Relaxed structures from a DFT study of O on N's site next to Y on Al's site in AlN (P63mc)

They can include metastable forms and reference structures, such as a clean host or a free molecule. Learned potentials proposed many of the starting structures, and made any amorphous part.

A periodic cell (Al79N79OY, charge +1), relaxed in HSE06:
160
Lattice="-12.419 0 0 6.2095 -5.3776 9.9362 -1.5524 13.4439 0" pbc="T T T"
Al -12.418 1.793 0.009
Al -3.113 1.797 0.013
Al -9.313 7.172 0.035
Al -4.66 9.851 0.024
Al -1.556 9.856 0.013
Al -12.412 12.552 0.013
Al -9.311 12.55 0
Al -6.216 12.552 0.023
N -10.87 -0.888 1.904
N -7.759 -0.897 1.899
N -4.654 -0.891 1.908
N -1.555 -0.902 1.897
N -9.315 1.788 1.9
N -6.205 1.782 1.892
N -3.112 1.792 1.905
N -0.007 1.782 1.901
N -10.883 4.446 1.883
N -7.759 4.453 1.874
N -4.663 4.481 1.894
N -1.563 4.477 1.892
N -6.195 7.182 1.871
N -3.115 7.174 1.884
N -0.036 7.175 1.881
N -10.888 9.877 1.875
N -7.74 9.876 1.875
N -4.656 9.854 1.913
N -1.556 9.854 1.909
N -9.337 7.16 2.017
Al -10.946 6.227 2.339
Al -7.696 6.233 2.443
Al -9.313 9.046 2.444
Al -10.871 0.899 2.486
Al -7.758 0.897 2.482
Al -4.656 0.895 2.495
Al -1.562 0.886 2.481
Al -9.311 3.577 2.463
Al -6.202 3.567 2.481
Al -3.116 3.579 2.484
Al -0.03 3.56 2.471
Al -4.656 6.272 2.478
Al -1.587 6.266 2.465
Al -6.209 8.963 2.485
Al -3.107 8.959 2.488
Al -0.002 8.97 2.467
Al -10.872 11.669 2.482
Al -7.755 11.666 2.492
Al -4.656 11.651 2.488
Al -1.555 11.655 2.48
O 1.247 6.096 4.243
N -7.559 6.161 4.305
N -9.306 9.207 4.305
N -3.103 -1.799 4.389
N 0.004 -1.795 4.382
N -9.336 -1.738 4.376
N -6.188 -1.739 4.387
N -7.765 0.914 4.382
N -4.647 0.895 4.391
N -1.566 0.879 4.383
N 1.542 0.919 4.384
N -6.183 3.54 4.38
N -0.051 3.547 4.371
N -9.328 3.627 4.372
N -3.114 3.571 4.382
N -4.621 6.263 4.376
N -1.597 6.253 4.365
N 0.032 8.935 4.375
N -6.214 8.959 4.386
N -3.096 8.958 4.385
Y -9.362 7.149 4.87
Al -7.763 -0.878 4.965
Al -4.638 -0.881 4.981
Al -1.554 -0.907 4.973
Al 1.539 -0.871 4.968
Al -9.317 1.8 4.962
Al -6.196 1.77 4.979
Al -3.106 1.786 4.977
Al -0.029 1.765 4.972
Al -7.706 4.434 4.966
Al 1.481 4.364 4.963
Al -4.654 4.472 4.968
Al -1.586 4.465 4.97
Al -6.147 7.159 4.969
Al -3.116 7.171 4.973
Al -0.129 7.17 4.965
Al -7.734 9.931 4.97
Al -4.652 9.857 4.968
Al -1.548 9.861 4.963
Al 1.544 9.94 4.968
N 1.547 4.504 6.832
N 0.02 7.155 6.833
N -6.208 -3.581 6.868
N -3.101 -3.59 6.864
N 0.011 -3.593 6.857
N 3.11 -3.581 6.862
N -7.766 -0.892 6.863
N -4.652 -0.892 6.883
N -1.55 -0.898 6.874
N 1.55 -0.891 6.862
N -6.206 1.787 6.881
N -3.106 1.791 6.881
N -0.008 1.794 6.87
N 3.099 1.807 6.857
N -7.759 4.485 6.861
N -4.655 4.48 6.872
N -1.559 4.48 6.867
N -6.206 7.168 6.867
N -3.097 7.171 6.865
N 3.105 7.17 7.051
Al 0.005 -1.796 7.447
Al -7.77 0.899 7.446
Al 1.55 0.899 7.446
Al -0.008 3.585 7.45
Al 3.107 3.595 7.448
Al 0.01 8.963 7.448
Al -6.213 -1.786 7.452
Al -3.102 -1.8 7.45
Al 3.101 -1.784 7.453
Al -4.653 0.896 7.472
Al -1.558 0.893 7.466
Al -6.208 3.583 7.452
Al -3.108 3.579 7.466
Al -7.738 6.266 7.505
Al -4.651 6.275 7.456
Al -1.555 6.271 7.455
Al 1.541 6.267 7.528
Al -6.208 8.963 7.453
Al -3.1 8.963 7.451
Al 3.108 8.989 7.505
N -1.55 -4.482 9.347
N 1.556 -4.489 9.341
N -6.219 -1.794 9.348
N -3.105 -1.802 9.346
N 0.004 -1.799 9.341
N 3.097 -1.793 9.348
N 1.55 0.895 9.338
N 4.644 0.895 9.342
N -6.216 3.587 9.346
N 0.006 3.589 9.336
N 3.098 3.594 9.343
N -4.653 6.281 9.348
N -1.548 6.281 9.342
N -4.659 -4.481 9.351
N 4.653 -4.463 9.385
N -4.656 0.897 9.393
N -1.561 0.898 9.376
N -3.104 3.58 9.376
N -7.745 6.265 9.387
N 1.533 6.262 9.393
Al -3.103 -3.593 9.934
Al 0.004 -3.59 9.932
Al -4.661 -0.921 9.913
Al -1.549 -0.914 9.92
Al 1.548 -0.896 9.931
Al 4.647 -0.899 9.928
Al -6.234 1.799 9.912
Al 0.008 1.798 9.92
Al 3.094 1.796 9.925
Al -4.668 4.492 9.924
Al -1.54 4.491 9.925
Al 3.106 7.171 9.93

A periodic cell (Al79N79OY, charge -1), relaxed in HSE06:
160
Lattice="-12.419 0 0 6.2095 -5.3776 9.9362 -1.5524 13.4439 0" pbc="T T T"
Al -12.421 1.785 0.029
Al -9.313 1.796 0.005
Al -6.212 1.801 0.007
Al -3.104 1.786 0.031
Al -4.66 4.481 0.001
Al -3.105 7.159 0.008
Al -10.87 9.859 -0.001
Al -7.76 9.86 -0.001
Al -9.315 12.554 0.006
Al -4.688 9.807 0.059
Al -1.524 9.809 0.058
Al -12.373 12.552 0.054
Al -6.259 12.554 0.057
N -10.849 -0.876 1.937
N -7.762 -0.886 1.898
N -4.675 -0.874 1.94
N -1.553 -0.936 1.885
N -9.309 1.797 1.902
N -6.215 1.801 1.904
N -3.125 1.807 1.928
N 0.02 1.804 1.926
N -10.86 4.469 1.873
N -7.766 4.468 1.869
N -4.662 4.484 1.901
N -1.55 4.478 1.899
N -9.313 7.183 1.884
N -6.205 7.16 1.872
N -3.104 7.152 1.907
N -0.004 7.158 1.874
N -4.657 9.821 1.938
N -1.553 9.821 1.937
N -10.877 9.865 1.895
N -7.752 9.866 1.895
Al -1.553 0.872 2.422
Al -10.87 6.263 2.442
Al -7.756 6.262 2.438
Al -10.859 0.909 2.506
Al -7.762 0.903 2.491
Al -4.665 0.911 2.506
Al -9.313 3.588 2.482
Al -6.215 3.591 2.487
Al -3.106 3.592 2.494
Al 0.006 3.589 2.491
Al -4.665 6.273 2.496
Al -1.545 6.269 2.494
Al -6.211 8.94 2.482
Al -3.105 8.941 2.509
Al 0 8.94 2.482
Al -9.315 8.984 2.479
Al -4.658 11.642 2.459
Al -1.552 11.642 2.46
Al -10.862 11.664 2.486
Al -7.768 11.664 2.487
N -7.733 6.244 4.297
N 1.529 6.248 4.303
N -6.205 -1.75 4.366
N -3.11 -1.797 4.375
N 0.004 -1.796 4.376
N -9.321 -1.75 4.364
N -7.764 0.909 4.389
N -4.656 0.917 4.396
N -1.554 0.896 4.355
N 1.553 0.916 4.396
N -9.314 3.592 4.382
N -6.211 3.588 4.386
N -3.103 3.604 4.391
N -0.001 3.594 4.388
N -4.667 6.281 4.398
N -1.543 6.284 4.396
N -6.196 8.944 4.361
N -0.016 8.945 4.362
N -3.105 8.952 4.394
N -9.316 9.051 4.364
Al -1.553 -0.896 4.942
Al -9.307 7.155 4.907
Al -7.707 9.903 4.913
Al 1.495 9.905 4.912
Al -7.764 -0.888 4.967
Al -4.647 -0.88 4.961
Al 1.542 -0.879 4.963
Al -9.315 1.805 4.976
Al -6.21 1.799 4.973
Al -3.094 1.802 4.954
Al -0.011 1.797 4.952
Al -7.765 4.497 4.965
Al -4.662 4.489 4.974
Al -1.547 4.494 4.974
Al 1.555 4.497 4.967
Al -6.25 7.165 4.98
Al -3.105 7.168 4.977
Al 0.04 7.166 4.979
Al -4.654 9.854 4.959
Al -1.556 9.856 4.961
N -5.99 -3.46 6.774
N 2.885 -3.459 6.775
N -1.553 -0.889 6.848
N -3.065 -3.584 6.857
N -0.04 -3.581 6.861
N -7.764 -0.898 6.866
N -4.628 -0.852 6.859
N 1.525 -0.85 6.86
N -6.208 1.787 6.869
N -3.095 1.813 6.858
N -0.014 1.797 6.856
N 3.106 1.801 6.874
N -7.751 4.457 6.87
N -4.661 4.485 6.874
N -1.55 4.493 6.874
N 1.541 4.456 6.872
N -6.233 7.168 6.896
N -3.105 7.168 6.874
N 0.027 7.17 6.896
Y -9.315 8.831 7.226
Al -6.171 -1.754 7.443
Al -3.099 -1.791 7.43
Al -0.005 -1.785 7.435
Al 3.064 -1.753 7.448
Al -4.641 0.915 7.445
Al -1.557 0.895 7.439
Al 1.541 0.918 7.447
Al -7.764 0.895 7.452
Al -6.202 3.567 7.459
Al -3.102 3.596 7.452
Al -0.014 3.57 7.454
Al 3.105 3.587 7.472
Al -4.655 6.277 7.467
Al -1.555 6.281 7.468
Al -6.151 8.983 7.457
Al -3.105 8.962 7.458
Al -0.059 8.986 7.459
Al -7.695 6.175 7.587
Al 1.478 6.17 7.596
O 3.1 6.782 7.934
N -6.206 -1.794 9.343
N -3.103 -1.801 9.329
N 0.001 -1.792 9.338
N -4.648 0.89 9.343
N -1.56 0.885 9.338
N 1.552 0.895 9.345
N 4.654 0.886 9.347
N -3.105 3.588 9.348
N -0.019 3.553 9.348
N -4.648 -4.483 9.358
N -1.552 -4.477 9.357
N 1.541 -4.481 9.361
N 3.096 -1.793 9.351
N -6.194 3.551 9.35
N 3.104 3.581 9.371
N -4.633 6.275 9.358
N -1.577 6.276 9.359
N 4.656 -4.486 9.522
N -7.611 6.187 9.501
N 1.397 6.186 9.506
Al 3.103 7.082 9.839
Al -4.652 -0.908 9.92
Al -1.557 -0.908 9.916
Al 4.657 -0.909 9.933
Al -6.206 1.77 9.925
Al -3.103 1.797 9.926
Al -0.007 1.773 9.924

A periodic cell (Al79N79OY, charge +1), relaxed in DD-r2SCAN (23.6% exact exchange):
160
Lattice="-12.3744 0 0 6.1872 -5.3583 9.9012 -1.5468 13.3956 0" pbc="T T T"
Al -12.374 1.787 0.008
Al -3.102 1.791 0.012
Al -9.28 7.146 0.033
Al -4.644 9.817 0.023
Al -1.551 9.821 0.012
Al -12.367 12.508 0.012
Al -6.194 12.508 0.022
N -10.831 -0.884 1.896
N -7.732 -0.893 1.89
N -4.638 -0.887 1.9
N -1.55 -0.898 1.889
N -9.282 1.782 1.892
N -6.183 1.776 1.883
N -3.101 1.786 1.897
N -0.007 1.776 1.893
N -10.844 4.431 1.874
N -7.731 4.438 1.865
N -4.647 4.466 1.886
N -1.558 4.462 1.883
N -3.104 7.149 1.875
N -0.036 7.149 1.872
N -6.173 7.156 1.862
N -10.849 9.842 1.867
N -7.713 9.841 1.866
N -4.64 9.819 1.904
N -1.551 9.819 1.901
N -9.305 7.134 2.011
Al -10.909 6.205 2.332
Al -7.668 6.211 2.433
Al -9.28 9.015 2.434
Al -10.833 0.896 2.476
Al -7.731 0.894 2.472
Al -4.64 0.893 2.485
Al -1.557 0.883 2.471
Al -0.031 3.547 2.461
Al -9.278 3.565 2.453
Al -6.18 3.555 2.47
Al -3.106 3.567 2.474
Al -1.582 6.243 2.455
Al -4.639 6.25 2.468
Al -6.187 8.932 2.475
Al -3.096 8.928 2.478
Al -0.002 8.937 2.457
Al -10.834 11.628 2.472
Al -7.727 11.624 2.482
Al -4.64 11.61 2.478
Al -1.55 11.613 2.47
O 1.237 6.071 4.224
N -7.53 6.137 4.288
N -1.592 6.231 4.348
N -9.273 9.177 4.288
N -3.092 -1.792 4.372
N 0.004 -1.789 4.365
N -9.303 -1.731 4.36
N -6.166 -1.732 4.37
N -7.738 0.912 4.365
N -4.631 0.892 4.374
N -1.56 0.876 4.366
N 1.536 0.916 4.368
N -6.161 3.528 4.363
N -0.051 3.534 4.355
N -9.296 3.615 4.355
N -3.103 3.558 4.365
N -4.605 6.241 4.359
N -6.192 8.927 4.369
N -3.085 8.926 4.368
N 0.033 8.902 4.358
Al -7.735 -0.874 4.946
Al 1.533 -0.868 4.949
Al -9.284 1.794 4.943
Al 1.474 4.349 4.943
Al -7.678 4.419 4.947
Al -4.637 4.456 4.949
Y -9.331 7.123 4.85
Al -0.129 7.143 4.945
Al -4.636 9.822 4.949
Al -1.542 9.826 4.944
Al 1.538 9.905 4.949
Al -4.622 -0.878 4.962
Al -1.549 -0.904 4.954
Al -6.174 1.765 4.96
Al -3.096 1.779 4.958
Al -0.029 1.759 4.953
Al -1.581 4.449 4.951
Al -6.125 7.134 4.951
Al -3.105 7.145 4.954
Al -7.706 9.896 4.952
N -6.187 -3.567 6.843
N -3.09 -3.577 6.838
N 0.011 -3.58 6.831
N 3.099 -3.568 6.836
N -7.738 -0.888 6.838
N -1.544 -0.894 6.848
N 1.544 -0.887 6.837
N -0.008 1.788 6.844
N 3.088 1.801 6.831
N -7.732 4.47 6.836
N -4.638 4.464 6.846
N -1.554 4.465 6.841
N 1.54 4.49 6.805
N -6.184 7.142 6.842
N -3.086 7.145 6.839
N 0.02 7.129 6.806
N -4.636 -0.888 6.857
N -6.184 1.781 6.855
N -3.095 1.785 6.855
N 3.094 7.145 7.029
Al -6.191 -1.779 7.424
Al -3.091 -1.793 7.423
Al 0.005 -1.79 7.419
Al 3.089 -1.777 7.426
Al -7.742 0.896 7.418
Al -4.637 0.894 7.444
Al -1.553 0.89 7.438
Al 1.544 0.896 7.418
Al -6.186 3.571 7.425
Al -3.098 3.567 7.438
Al -0.009 3.573 7.422
Al 3.095 3.583 7.42
Al -1.549 6.248 7.427
Al -4.634 6.253 7.428
Al -6.186 8.931 7.426
Al -3.089 8.931 7.424
Al 0.01 8.931 7.42
Al -7.71 6.244 7.479
Al 1.535 6.245 7.501
Al 3.097 8.958 7.478
N -4.643 -4.464 9.317
N -1.545 -4.465 9.313
N 1.551 -4.473 9.307
N -6.197 -1.787 9.313
N -3.095 -1.795 9.311
N 0.004 -1.793 9.306
N 3.086 -1.786 9.313
N -1.556 0.895 9.341
N 1.544 0.893 9.304
N 4.627 0.893 9.308
N -6.194 3.575 9.312
N -3.093 3.567 9.342
N 0.005 3.577 9.302
N 3.087 3.581 9.309
N -4.636 6.258 9.313
N -1.543 6.259 9.307
N 4.636 -4.447 9.352
N -4.64 0.894 9.358
N -7.717 6.243 9.354
N 1.527 6.24 9.359
Al -3.092 -3.58 9.898
Al 0.004 -3.577 9.895
Al -4.645 -0.917 9.877
Al -1.544 -0.91 9.884
Al 1.542 -0.892 9.895
Al 4.63 -0.895 9.892
Al -6.212 1.793 9.876
Al 0.008 1.792 9.884
Al 3.083 1.79 9.888
Al -4.651 4.476 9.887
Al -1.534 4.476 9.889
Al -3.091 7.147 9.9
Al 3.094 7.146 9.894

A periodic cell (Al79N79OY, charge -1), relaxed in DD-r2SCAN (23.6% exact exchange):
160
Lattice="-12.3744 0 0 6.1872 -5.3583 9.9012 -1.5468 13.3956 0" pbc="T T T"
Al -12.378 1.776 0.031
Al -9.28 1.789 0.008
Al -6.19 1.793 0.009
Al -3.092 1.777 0.033
Al -4.643 4.463 0.003
Al -3.094 7.131 0.01
Al -10.831 9.822 0.002
Al -7.733 9.824 0.002
Al -9.282 12.508 0.008
Al -4.671 9.769 0.062
Al -1.518 9.772 0.061
Al -12.329 12.506 0.056
Al -6.236 12.508 0.059
N -10.811 -0.874 1.933
N -7.734 -0.884 1.893
N -4.659 -0.872 1.935
N -1.548 -0.935 1.881
N -9.276 1.79 1.898
N -6.193 1.793 1.9
N -3.114 1.799 1.923
N 0.02 1.795 1.921
N -10.821 4.452 1.869
N -7.738 4.45 1.865
N -4.645 4.466 1.897
N -1.545 4.461 1.895
N -6.183 7.133 1.868
N -3.094 7.125 1.903
N -0.004 7.131 1.87
N -9.28 7.156 1.88
N -10.838 9.828 1.891
N -7.724 9.829 1.891
N -4.641 9.783 1.934
N -1.547 9.784 1.933
Al -1.548 0.867 2.415
Al -10.832 6.239 2.436
Al -7.728 6.238 2.432
Al -10.821 0.904 2.499
Al -7.735 0.898 2.484
Al -4.648 0.907 2.5
Al -9.28 3.574 2.476
Al -6.193 3.577 2.481
Al -3.095 3.577 2.487
Al 0.005 3.574 2.484
Al -4.648 6.248 2.489
Al -1.54 6.245 2.487
Al -6.189 8.907 2.476
Al -3.094 8.907 2.503
Al 0 8.906 2.476
Al -9.282 8.951 2.473
Al -10.824 11.621 2.479
Al -7.74 11.622 2.48
Al -4.642 11.598 2.453
Al -1.546 11.599 2.454
N -1.549 0.891 4.342
N -7.704 6.219 4.283
N 1.523 6.223 4.29
N -6.174 8.91 4.348
N -0.016 8.912 4.349
N -3.099 -1.792 4.362
N 0.004 -1.791 4.363
N -9.288 -1.744 4.35
N -6.183 -1.744 4.352
N -7.736 0.905 4.375
N -4.64 0.912 4.382
N 1.547 0.912 4.382
N -9.281 3.578 4.369
N -6.188 3.574 4.373
N -3.092 3.589 4.378
N -0.002 3.58 4.375
N -4.65 6.257 4.385
N -1.538 6.259 4.383
N -3.094 8.918 4.38
N -9.283 9.018 4.352
Al -4.63 -0.878 4.946
Al -1.548 -0.895 4.927
Al 1.536 -0.877 4.948
Al -3.083 1.794 4.939
Al -0.011 1.789 4.938
Al -9.274 7.127 4.885
Al -4.638 9.817 4.944
Al -1.551 9.819 4.946
Al -7.678 9.869 4.897
Al 1.488 9.871 4.897
Al -7.736 -0.885 4.951
Al -9.282 1.797 4.961
Al -6.188 1.792 4.958
Al -7.737 4.479 4.951
Al -4.645 4.471 4.959
Al -1.542 4.475 4.959
Al 1.548 4.479 4.952
Al -6.227 7.137 4.965
Al -3.094 7.141 4.962
Al 0.039 7.138 4.964
N -3.054 -3.573 6.835
N -0.041 -3.569 6.839
N -5.966 -3.448 6.75
N 2.871 -3.446 6.751
N -7.736 -0.896 6.844
N -4.612 -0.85 6.837
N -1.548 -0.887 6.826
N 1.519 -0.848 6.839
N -6.186 1.779 6.847
N -3.084 1.805 6.836
N -0.014 1.789 6.834
N -7.724 4.44 6.848
N 3.095 1.793 6.852
N 1.535 4.439 6.85
N -4.645 4.468 6.853
N -1.545 4.476 6.852
N -6.213 7.141 6.874
N -3.094 7.141 6.852
N 0.028 7.143 6.875
Y -9.282 8.791 7.195
Al -3.088 -1.785 7.406
Al -0.005 -1.78 7.411
Al -6.149 -1.749 7.419
Al 3.052 -1.749 7.424
Al -7.737 0.89 7.428
Al -4.624 0.91 7.422
Al -1.552 0.89 7.415
Al 1.536 0.913 7.423
Al -6.18 3.553 7.435
Al -3.091 3.582 7.429
Al -0.015 3.555 7.43
Al 3.094 3.573 7.448
Al -4.639 6.253 7.443
Al -1.549 6.257 7.444
Al -3.094 8.929 7.435
Al -6.129 8.95 7.433
Al -0.059 8.953 7.435
Al 1.473 6.145 7.575
Al -7.67 6.151 7.565
O 3.088 6.748 7.913
N -4.631 -4.469 9.327
N -1.547 -4.462 9.327
N 1.535 -4.467 9.33
N -6.184 -1.79 9.312
N -3.092 -1.796 9.299
N 0.001 -1.787 9.307
N 3.085 -1.788 9.32
N -4.631 0.885 9.313
N -1.555 0.881 9.308
N 1.547 0.89 9.315
N 4.637 0.881 9.316
N -6.172 3.537 9.32
N -0.019 3.539 9.318
N -3.094 3.574 9.318
N 3.093 3.567 9.341
N -4.617 6.251 9.328
N -1.572 6.252 9.328
N 4.639 -4.474 9.493
N -7.582 6.162 9.471
N 1.389 6.161 9.477
Al 3.092 7.054 9.805
Al -4.635 -0.906 9.887
Al -1.551 -0.906 9.883
Al 4.64 -0.908 9.9
Al -6.184 1.762 9.893
Al -3.093 1.789 9.894
Al -0.007 1.765 9.892

A periodic cell (Al79N79OY, charge +1), relaxed in r2SCAN:
160
Lattice="-12.4284 0 0 6.2142 -5.3816 9.9578 -1.5535 13.4541 0" pbc="T T T"
Al -12.428 1.795 0.009
Al -3.115 1.799 0.013
Al -9.321 7.177 0.032
Al -4.664 9.859 0.023
Al -1.557 9.863 0.013
Al -12.421 12.562 0.013
Al -9.319 12.56 -0.001
Al -6.221 12.562 0.023
N -10.878 -0.888 1.906
N -7.766 -0.897 1.9
N -4.658 -0.892 1.91
N -1.557 -0.902 1.899
N -9.323 1.79 1.901
N -6.21 1.784 1.894
N -3.114 1.794 1.907
N -0.007 1.784 1.903
N -10.891 4.45 1.884
N -7.765 4.458 1.875
N -4.667 4.485 1.896
N -1.565 4.481 1.893
N -6.2 7.187 1.873
N -3.117 7.18 1.886
N -0.036 7.18 1.882
N -10.896 9.885 1.877
N -7.747 9.883 1.877
N -4.66 9.862 1.914
N -1.557 9.862 1.91
N -9.345 7.165 2.017
Al -10.955 6.233 2.346
Al -7.704 6.239 2.448
Al -9.32 9.052 2.449
Al -10.88 0.9 2.491
Al -7.765 0.898 2.487
Al -4.661 0.896 2.5
Al -1.564 0.887 2.486
Al -9.318 3.581 2.468
Al -6.208 3.571 2.485
Al -3.119 3.582 2.489
Al -0.03 3.563 2.476
Al -4.66 6.278 2.483
Al -1.588 6.271 2.47
Al -6.214 8.971 2.49
Al -3.11 8.967 2.493
Al -0.002 8.976 2.472
Al -10.881 11.678 2.487
Al -7.761 11.675 2.496
Al -4.66 11.66 2.493
Al -1.557 11.664 2.485
O 1.243 6.098 4.247
N -7.565 6.166 4.312
N -9.313 9.215 4.312
N -3.105 -1.799 4.395
N 0.003 -1.796 4.389
N -9.343 -1.74 4.384
N -6.193 -1.741 4.394
N -7.772 0.915 4.389
N -4.651 0.896 4.397
N -1.567 0.88 4.39
N 1.543 0.919 4.392
N -6.189 3.544 4.387
N -0.051 3.55 4.379
N -9.336 3.63 4.379
N -3.116 3.574 4.389
N -4.626 6.269 4.383
N -1.599 6.259 4.373
N 0.032 8.942 4.382
N -6.219 8.967 4.393
N -3.099 8.966 4.392
Y -9.372 7.153 4.886
Al -7.769 -0.879 4.975
Al -4.642 -0.882 4.99
Al -1.556 -0.907 4.983
Al 1.54 -0.872 4.978
Al -9.325 1.801 4.973
Al -6.201 1.773 4.989
Al -3.109 1.787 4.986
Al -0.029 1.766 4.982
Al -7.713 4.439 4.976
Al 1.482 4.368 4.973
Al -4.658 4.476 4.978
Al -1.587 4.468 4.98
Al -6.152 7.166 4.98
Al -3.119 7.177 4.983
Al -0.13 7.176 4.975
Al -7.74 9.938 4.981
Al -4.656 9.865 4.979
Al -1.55 9.869 4.974
Al 1.545 9.947 4.978
N 1.548 4.508 6.844
N 0.02 7.161 6.846
N -6.214 -3.583 6.881
N -3.104 -3.592 6.877
N 0.01 -3.595 6.87
N 3.112 -3.583 6.874
N -7.772 -0.892 6.876
N -4.656 -0.893 6.895
N -1.551 -0.898 6.886
N 1.551 -0.891 6.875
N -6.211 1.789 6.893
N -3.108 1.792 6.892
N -0.008 1.795 6.882
N 3.101 1.808 6.87
N -7.765 4.489 6.874
N -4.659 4.484 6.884
N -1.56 4.484 6.879
N -6.211 7.174 6.88
N -3.1 7.176 6.878
N 3.108 7.177 7.071
Al -6.218 -1.787 7.467
Al -3.105 -1.8 7.466
Al 0.005 -1.797 7.463
Al 3.103 -1.785 7.469
Al -7.776 0.9 7.462
Al -4.657 0.897 7.486
Al -1.56 0.894 7.481
Al 1.551 0.9 7.462
Al -6.213 3.587 7.468
Al -3.111 3.582 7.481
Al -0.009 3.588 7.465
Al 3.109 3.598 7.463
Al -7.743 6.271 7.523
Al -4.655 6.28 7.471
Al -1.557 6.276 7.47
Al 1.542 6.272 7.544
Al -6.213 8.971 7.47
Al -3.103 8.97 7.467
Al 0.01 8.971 7.464
Al 3.111 8.997 7.522
N -4.663 -4.484 9.369
N -1.551 -4.485 9.365
N 1.557 -4.492 9.36
N 4.656 -4.466 9.404
N -6.224 -1.795 9.365
N -3.108 -1.802 9.364
N 0.003 -1.8 9.359
N 3.099 -1.794 9.366
N -4.661 0.898 9.408
N -1.563 0.899 9.392
N 1.551 0.897 9.357
N 4.648 0.896 9.36
N -6.221 3.59 9.364
N -3.107 3.583 9.393
N 0.005 3.592 9.354
N 3.1 3.597 9.361
N -7.751 6.27 9.406
N -4.657 6.286 9.365
N -1.55 6.286 9.36
N 1.534 6.267 9.411
Al -4.665 -0.921 9.934
Al -1.551 -0.914 9.942
Al 4.65 -0.899 9.949
Al -6.239 1.801 9.933
Al 0.007 1.8 9.941
Al 3.097 1.798 9.946
Al -4.671 4.495 9.945
Al -1.542 4.495 9.946
Al -3.106 -3.595 9.955
Al 0.004 -3.593 9.953
Al 1.549 -0.896 9.953
Al 3.108 7.177 9.951

A periodic cell (Al79N79OY, charge -1), relaxed in r2SCAN:
160
Lattice="-12.4284 0 0 6.2142 -5.3816 9.9578 -1.5535 13.4541 0" pbc="T T T"
Al -12.432 1.783 0.032
Al -9.321 1.796 0.009
Al -6.217 1.8 0.01
Al -3.105 1.784 0.033
Al -4.663 4.482 0.004
Al -1.554 4.47 0
Al -3.107 7.163 0.011
Al -10.878 9.864 0.003
Al -7.766 9.866 0.003
Al -9.322 12.562 0.01
Al -4.692 9.813 0.062
Al -1.525 9.815 0.061
Al -12.383 12.559 0.057
Al -6.264 12.562 0.06
N -10.858 -0.878 1.943
N -7.768 -0.888 1.903
N -4.679 -0.877 1.945
N -1.554 -0.939 1.89
N -9.316 1.797 1.908
N -6.22 1.801 1.91
N -3.128 1.806 1.933
N 0.02 1.803 1.931
N -10.868 4.471 1.879
N -7.772 4.47 1.875
N -4.665 4.485 1.907
N -1.552 4.48 1.905
N -9.32 7.187 1.891
N -6.21 7.164 1.879
N -3.107 7.156 1.912
N -0.004 7.162 1.881
N -4.661 9.827 1.943
N -1.554 9.828 1.942
N -10.886 9.871 1.9
N -7.758 9.872 1.9
Al -1.554 0.87 2.431
Al -7.762 6.265 2.448
Al -10.868 0.908 2.514
Al -7.769 0.902 2.499
Al -4.668 0.91 2.515
Al -9.321 3.589 2.491
Al -6.22 3.592 2.496
Al -3.109 3.592 2.502
Al 0.005 3.59 2.499
Al -10.879 6.266 2.452
Al -4.669 6.276 2.504
Al -1.547 6.272 2.502
Al -6.216 8.946 2.491
Al -3.107 8.946 2.518
Al -0.001 8.945 2.49
Al -9.322 8.99 2.487
Al -4.662 11.649 2.469
Al -1.554 11.65 2.47
Al -10.871 11.672 2.494
Al -7.773 11.672 2.495
N -7.739 6.247 4.309
N 1.53 6.251 4.316
N -9.328 -1.751 4.375
N -6.21 -1.752 4.376
N -3.112 -1.8 4.387
N 0.004 -1.798 4.387
N -7.77 0.909 4.399
N -4.66 0.916 4.406
N -1.556 0.895 4.367
N 1.554 0.916 4.406
N -9.321 3.593 4.394
N -6.215 3.589 4.397
N -3.105 3.604 4.402
N -0.002 3.595 4.399
N -4.67 6.284 4.408
N -1.544 6.287 4.407
N -6.2 8.95 4.372
N -3.108 8.958 4.404
N -0.016 8.951 4.373
N -9.324 9.058 4.375
Al -9.314 7.161 4.919
Al -7.712 9.912 4.925
Al 1.495 9.913 4.925
Al -7.77 -0.889 4.98
Al -4.651 -0.881 4.976
Al -1.555 -0.898 4.957
Al 1.543 -0.881 4.978
Al -9.322 1.805 4.99
Al -6.215 1.799 4.987
Al -3.097 1.801 4.968
Al -0.011 1.797 4.967
Al -7.771 4.498 4.98
Al -4.666 4.49 4.988
Al -1.549 4.495 4.988
Al 1.555 4.498 4.982
Al -6.253 7.169 4.993
Al -3.107 7.172 4.99
Al 0.039 7.17 4.993
Al -4.658 9.86 4.974
Al -1.558 9.862 4.976
N -5.991 -3.462 6.787
N 2.883 -3.461 6.788
N -3.067 -3.589 6.874
N -0.041 -3.585 6.877
N -7.77 -0.9 6.882
N -4.632 -0.854 6.875
N -1.555 -0.891 6.865
N 1.526 -0.852 6.877
N -6.213 1.786 6.885
N -3.098 1.812 6.875
N -0.014 1.796 6.872
N 3.108 1.8 6.89
N -7.757 4.459 6.886
N -4.664 4.487 6.891
N -1.552 4.495 6.89
N 1.541 4.457 6.888
N -6.238 7.172 6.911
N -3.107 7.172 6.89
N 0.026 7.174 6.912
Y -9.322 8.836 7.238
Al -6.176 -1.757 7.462
Al -3.101 -1.793 7.45
Al -0.006 -1.788 7.455
Al 3.066 -1.757 7.467
Al -7.771 0.894 7.471
Al -4.645 0.914 7.465
Al -1.558 0.894 7.459
Al 1.542 0.917 7.467
Al -6.207 3.568 7.478
Al -3.104 3.597 7.472
Al -0.015 3.57 7.474
Al 3.107 3.588 7.492
Al -4.658 6.28 7.487
Al -1.557 6.284 7.487
Al -6.156 8.989 7.477
Al -3.108 8.968 7.478
Al -0.059 8.991 7.479
Al -7.7 6.178 7.606
Al 1.477 6.172 7.616
O 3.101 6.779 7.951
N -4.651 -4.489 9.38
N -1.554 -4.482 9.379
N 1.542 -4.487 9.382
N -6.211 -1.798 9.365
N -3.106 -1.804 9.351
N 0.001 -1.794 9.36
N 3.099 -1.796 9.372
N -4.652 0.888 9.365
N -1.562 0.884 9.361
N 1.553 0.894 9.367
N 4.657 0.885 9.369
N -6.199 3.552 9.372
N -3.108 3.589 9.37
N -0.02 3.554 9.37
N 3.107 3.583 9.393
N -4.637 6.278 9.38
N -1.579 6.279 9.381
N 4.659 -4.494 9.545
N -7.615 6.19 9.522
N 1.396 6.189 9.528
Al -4.656 -0.91 9.945
Al -1.558 -0.91 9.941
Al -0.007 1.773 9.95
Al 3.105 7.085 9.86
Al -6.211 1.769 9.951
Al -3.106 1.796 9.952
